Relaxed surfaces of CsTi3Bi5 (P6/mmm)

Miller indices refer to the conventional cell with roughly a = 5.8 Å, c = 9.2 Å. A slab's termination, or an adsorbate's site, needn't be the most stable one. Unless it was free, the lattice is the bulk crystal's, which may come from another functional.

A (11-21) slab (40 Bi, 8 Cs and 24 Ti atoms), relaxed in r2SCAN+rVV10 with the first 22 atoms held:
72
Lattice="11.0317 0 0 1.9386 17.8484 0 0 0 27.4334" pbc="T T F"
Ti 3.243 1.652 12.335
Bi 0.969 6.114 12.335
Ti 9.728 10.576 12.335
Bi 7.454 15.038 12.335
Bi 6.065 1.217 13.048
Bi 4.55 4.191 13.048
Bi 1.519 10.141 13.048
Bi 11.035 13.116 13.048
Ti 1.727 3.69 13.717
Cs 4.97 8.152 13.717
Ti 10.485 8.152 13.717
Ti 8.212 12.614 13.717
Ti 5.939 17.076 13.717
Cs 11.455 17.076 13.717
Bi 9.936 3.189 14.385
Bi 8.42 6.163 14.385
Bi 5.389 12.113 14.385
Bi 3.874 15.088 14.385
Bi 2.485 1.266 15.098
Ti 11.243 5.728 15.098
Bi 8.97 10.19 15.098
Ti 6.697 14.652 15.098
Cs 0.234 0.071 8.356
Ti 11.915 8.844 8.494
Ti 7.324 17.747 8.474
Bi 9.952 6.861 8.738
Bi 5.438 15.708 8.718
Bi 0.451 4.072 8.833
Bi 6.954 12.899 8.868
Bi 3.969 2.018 9.573
Ti 1.711 6.471 9.632
Bi 10.503 10.965 9.605
Ti 8.186 15.38 9.619
Bi 7.659 0.055 10.09
Bi 3.156 8.965 10.127
Bi 10.942 14.98 10.092
Bi 4.465 6.065 10.196
Cs 7.883 4.053 10.839
Ti 2.485 4.107 10.893
Cs 3.355 12.951 10.861
Ti 8.984 13.041 10.898
Ti 11.252 8.523 10.974
Ti 6.694 17.439 10.963
Bi 0.376 2.17 11.622
Bi 8.429 8.004 11.607
Bi 6.87 11.056 11.575
Bi 3.888 16.921 11.666
Bi 3.055 5.255 15.771
Bi 1.477 8.347 15.813
Bi 9.547 14.196 15.82
Bi 7.989 17.249 15.857
Ti 0.987 3.288 16.464
Ti 9.695 7.782 16.548
Ti 7.465 12.218 16.467
Ti 5.148 16.707 16.53
Cs 6.584 3.359 16.586
Cs 2.03 12.305 16.582
Bi 2.398 16.256 17.248
Bi 9.928 1.169 17.301
Bi 6.978 7.338 17.332
Bi 5.391 10.146 17.357
Ti 1.768 0.862 17.801
Ti 8.259 9.815 17.817
Bi 5.947 14.274 17.838
Bi 10.502 5.339 17.852
Bi 4.5 0.417 18.573
Bi 10.94 9.408 18.593
Bi 3.099 3.278 18.726
Bi 9.604 12.304 18.681
Ti 0.332 2.928 18.938
Ti 6.856 11.906 18.962
Cs 3.266 7.225 19.074
